Relaxed structures: I41/amd Sn(100) on I4/mmm ZrH2(112)

7 cells of Sn(100) on 8 of ZrH2(112), with [011] along [11-1]; the film is strained by +2.7% and −1.1% in the plane and −0.8% along its normal. The learned potential PET-MAD placed the film on the substrate, for up to three pairs of terminations. DFT then relaxed up to 6 Å on each side of the interface, with the rest of the substrate held and the rest of the film rigid, and the same atoms of each slab alone.

The interface (H112Sn56Zr56), relaxed in r2SCAN+rVV10:
224
Lattice="-6.6601 0 0 -3.33 -19.8442 0 0 0 34.56" pbc="T T F"
H -7.472 -18.659 6.708
H -4.142 -18.659 6.708
H -7.47 -16.069 6.706
H -4.14 -16.069 6.706
H -7.472 -13.698 6.708
H -4.142 -13.698 6.708
H -7.47 -11.108 6.706
H -4.14 -11.108 6.706
H -7.472 -8.737 6.708
H -4.142 -8.737 6.708
H -7.47 -6.147 6.706
H -4.14 -6.147 6.706
H -4.142 -3.776 6.708
H -0.812 -3.776 6.708
H -4.14 -1.186 6.706
H -0.81 -1.186 6.706
Zr -9.123 -14.884 7.111
Zr -5.793 -14.884 7.111
Zr -5.793 -9.923 7.111
Zr -2.462 -9.923 7.111
Zr -5.793 -4.962 7.111
Zr -2.462 -4.962 7.111
Zr -5.793 -0.001 7.111
Zr -2.463 -0.001 7.111
Zr -7.539 -17.364 8.406
Zr -4.209 -17.364 8.406
Zr -7.539 -12.403 8.406
Zr -4.209 -12.403 8.406
Zr -7.539 -7.442 8.406
Zr -4.209 -7.442 8.406
Zr -4.209 -2.481 8.406
Zr -0.879 -2.481 8.406
H -9.2 -18.55 8.545
H -5.87 -18.55 8.545
H -9.2 -16.178 8.543
H -5.87 -16.178 8.543
H -5.87 -13.589 8.545
H -2.54 -13.589 8.545
H -5.87 -11.217 8.543
H -2.54 -11.217 8.543
H -5.87 -8.628 8.545
H -2.54 -8.628 8.545
H -5.87 -6.255 8.543
H -2.54 -6.255 8.543
H -5.87 -3.667 8.545
H -2.54 -3.667 8.545
H -5.87 -1.295 8.543
H -2.54 -1.295 8.543
H -7.653 -18.581 10.141
H -4.323 -18.581 10.141
H -7.654 -16.147 10.142
H -4.324 -16.147 10.142
H -7.653 -13.62 10.141
H -4.323 -13.62 10.141
H -7.654 -11.186 10.142
H -4.324 -11.186 10.142
H -7.653 -8.659 10.141
H -4.323 -8.659 10.141
H -7.654 -6.225 10.142
H -4.324 -6.225 10.142
H -4.323 -3.698 10.141
H -0.993 -3.698 10.141
H -4.323 -1.263 10.142
H -0.994 -1.263 10.142
Zr -5.984 -14.883 10.165
Zr -2.654 -14.883 10.165
Zr -5.984 -9.922 10.165
Zr -2.654 -9.922 10.165
Zr -5.984 -4.961 10.165
Zr -2.654 -4.961 10.165
Zr -5.984 0 10.165
Zr -2.654 0 10.165
H -9.442 -18.604 11.792
H -6.112 -18.604 11.792
Zr -7.777 -17.364 11.792
Zr -4.447 -17.364 11.792
H -6.112 -16.123 11.792
H -2.782 -16.123 11.792
H -6.112 -13.643 11.792
H -2.782 -13.643 11.792
Zr -7.777 -12.403 11.792
Zr -4.447 -12.403 11.792
H -6.112 -11.162 11.792
H -2.782 -11.162 11.792
H -6.112 -8.682 11.792
H -2.782 -8.682 11.792
Zr -7.777 -7.442 11.792
Zr -4.447 -7.442 11.792
H -6.112 -6.201 11.792
H -2.782 -6.201 11.792
H -6.112 -3.721 11.792
H -2.782 -3.721 11.792
Zr -4.447 -2.48 11.792
Zr -1.117 -2.48 11.792
H -6.112 -1.24 11.792
H -2.782 -1.24 11.792
H -7.865 -18.626 13.436
H -4.536 -18.627 13.437
H -7.895 -16.104 13.436
H -4.566 -16.104 13.435
Zr -6.249 -14.875 13.433
Zr -2.919 -14.876 13.431
Zr -6.212 -0.009 13.434
Zr -2.882 -0.01 13.436
H -7.899 -13.638 13.472
H -4.569 -13.64 13.467
H -7.896 -11.174 13.488
H -4.565 -11.173 13.488
Zr -6.242 -9.923 13.462
Zr -2.912 -9.922 13.466
H -7.889 -8.672 13.492
H -4.558 -8.669 13.496
H -4.53 -6.212 13.496
H -1.199 -6.209 13.492
Zr -6.202 -4.959 13.469
Zr -2.873 -4.958 13.466
H -4.525 -3.707 13.492
H -1.194 -3.707 13.493
H -4.531 -1.245 13.472
H -1.201 -1.247 13.477
H -9.592 -18.6 15.103
H -6.262 -18.599 15.102
Zr -7.948 -17.364 15.11
Zr -4.622 -17.364 15.109
H -6.283 -16.131 15.1
H -2.953 -16.129 15.1
H -6.32 -13.671 15.169
H -2.99 -13.669 15.163
Zr -7.994 -12.419 15.198
Zr -4.663 -12.424 15.19
H -6.314 -11.169 15.163
H -2.983 -11.167 15.171
H -6.271 -8.698 15.191
H -2.942 -8.706 15.197
Zr -4.6 -7.441 15.223
Zr -1.272 -7.441 15.218
H -6.245 -6.177 15.199
H -2.917 -6.183 15.193
H -6.212 -3.715 15.175
H -2.881 -3.713 15.169
Zr -4.552 -2.458 15.201
Zr -1.22 -2.463 15.208
H -6.211 -1.214 15.168
H -2.881 -1.212 15.176
H -7.879 -18.569 16.695
H -4.547 -18.578 16.685
H -4.694 -16.157 16.692
H -8.025 -16.148 16.681
H -8.032 -13.776 16.716
H -4.687 -11.165 16.743
H -4.534 -3.721 16.749
H -1.208 -1.103 16.722
H -4.708 -13.745 16.758
H -8.003 -11.162 16.767
H -8.003 -8.759 16.754
H -4.662 -8.777 16.75
H -4.557 -6.107 16.752
H -1.217 -6.124 16.756
H -1.218 -3.723 16.773
H -4.531 -1.134 16.764
Zr -9.518 -19.783 16.862
Zr -6.197 -19.778 16.873
Zr -6.383 -14.945 16.866
Zr -3.063 -14.942 16.855
Zr -3.025 -9.969 16.934
Zr -6.355 -9.946 16.887
Zr -6.202 -4.916 16.938
Zr -2.872 -4.937 16.894
Sn -2.906 -12.791 19.025
Sn -6.075 -7.455 18.993
Sn -3.149 -7.433 19
Sn -6.321 -2.098 19.03
Sn -6.596 -12.905 19.138
Sn -2.63 -1.979 19.134
Sn -8.136 -15.967 19.245
Sn -7.813 -18.913 19.287
Sn -4.437 -18.766 19.256
Sn -4.769 -15.82 19.281
Sn -4.763 -10.536 19.394
Sn -8.032 -9.888 19.429
Sn -1.19 -5.002 19.431
Sn -4.461 -4.352 19.399
Sn -3.51 -12.718 22.017
Sn -2.748 -7.764 22.014
Sn -6.471 -7.127 22.005
Sn -5.708 -2.17 22.023
Sn -3.778 -19.272 22.068
Sn -7.481 -18.374 22.136
Sn -5.065 -16.356 22.136
Sn -8.769 -15.46 22.061
Sn -6.429 -13.475 22.079
Sn -2.789 -1.414 22.076
Sn -7.895 -10.728 22.221
Sn -4.971 -9.802 22.184
Sn -4.247 -5.088 22.189
Sn -1.322 -4.159 22.221
Sn -6.936 -19.356 25.042
Sn -4.174 -18.209 25.042
Sn -8.363 -16.521 25.042
Sn -5.601 -15.374 25.042
Sn -3.13 -13.687 25.042
Sn -7.029 -12.539 25.042
Sn -4.557 -10.852 25.042
Sn -1.796 -9.704 25.042
Sn -5.984 -8.017 25.042
Sn -3.223 -6.869 25.042
Sn -7.411 -5.182 25.042
Sn -4.65 -4.034 25.042
Sn -2.179 -2.347 25.042
Sn -6.077 -1.2 25.042
Sn -3.549 -19.474 27.764
Sn -7.596 -18.054 27.759
Sn -4.976 -16.64 27.764
Sn -9.023 -15.219 27.759
Sn -6.403 -13.805 27.764
Sn -3.79 -12.384 27.759
Sn -7.83 -10.97 27.764
Sn -5.217 -9.549 27.759
Sn -2.597 -8.135 27.764
Sn -6.644 -6.715 27.759
Sn -4.024 -5.3 27.764
Sn -1.412 -3.88 27.759
Sn -5.451 -2.465 27.764
Sn -2.839 -1.045 27.759

The strained slab of I41/amd Sn(100) alone (Sn56), relaxed in r2SCAN+rVV10:
56
Lattice="-6.6601 0 0 -3.33 -19.8442 0 0 0 21.6" pbc="T T F"
Sn -6.849 -19.491 6.621
Sn -4.233 -18.074 6.621
Sn -8.275 -16.655 6.62
Sn -5.659 -15.24 6.623
Sn -3.042 -13.818 6.614
Sn -7.085 -12.403 6.626
Sn -4.468 -10.986 6.613
Sn -1.853 -9.567 6.624
Sn -5.896 -8.151 6.619
Sn -3.28 -6.733 6.622
Sn -7.324 -5.316 6.618
Sn -4.709 -3.899 6.621
Sn -2.092 -2.481 6.621
Sn -6.136 -1.064 6.622
Sn -3.538 -19.433 9.328
Sn -7.519 -18.137 9.329
Sn -4.964 -16.599 9.329
Sn -8.947 -15.3 9.326
Sn -6.393 -13.765 9.332
Sn -3.715 -12.466 9.323
Sn -7.819 -10.928 9.332
Sn -5.141 -9.633 9.325
Sn -2.588 -8.092 9.33
Sn -6.568 -6.798 9.326
Sn -4.016 -5.258 9.329
Sn -1.337 -3.962 9.326
Sn -5.442 -2.424 9.329
Sn -2.762 -1.127 9.327
Sn -6.906 -19.369 12.265
Sn -4.145 -18.221 12.265
Sn -8.334 -16.534 12.265
Sn -5.572 -15.386 12.265
Sn -3.101 -13.699 12.265
Sn -6.999 -12.551 12.265
Sn -4.528 -10.864 12.265
Sn -1.766 -9.716 12.265
Sn -5.955 -8.029 12.265
Sn -3.193 -6.881 12.265
Sn -7.382 -5.194 12.265
Sn -4.621 -4.047 12.265
Sn -2.149 -2.359 12.265
Sn -6.048 -1.212 12.265
Sn -3.519 -19.487 14.987
Sn -7.566 -18.066 14.982
Sn -4.946 -16.652 14.987
Sn -8.994 -15.231 14.982
Sn -6.373 -13.817 14.987
Sn -3.761 -12.396 14.982
Sn -7.801 -10.982 14.987
Sn -5.188 -9.562 14.982
Sn -2.568 -8.147 14.987
Sn -6.615 -6.727 14.982
Sn -3.995 -5.312 14.987
Sn -1.382 -3.892 14.982
Sn -5.422 -2.477 14.987
Sn -2.809 -1.057 14.982
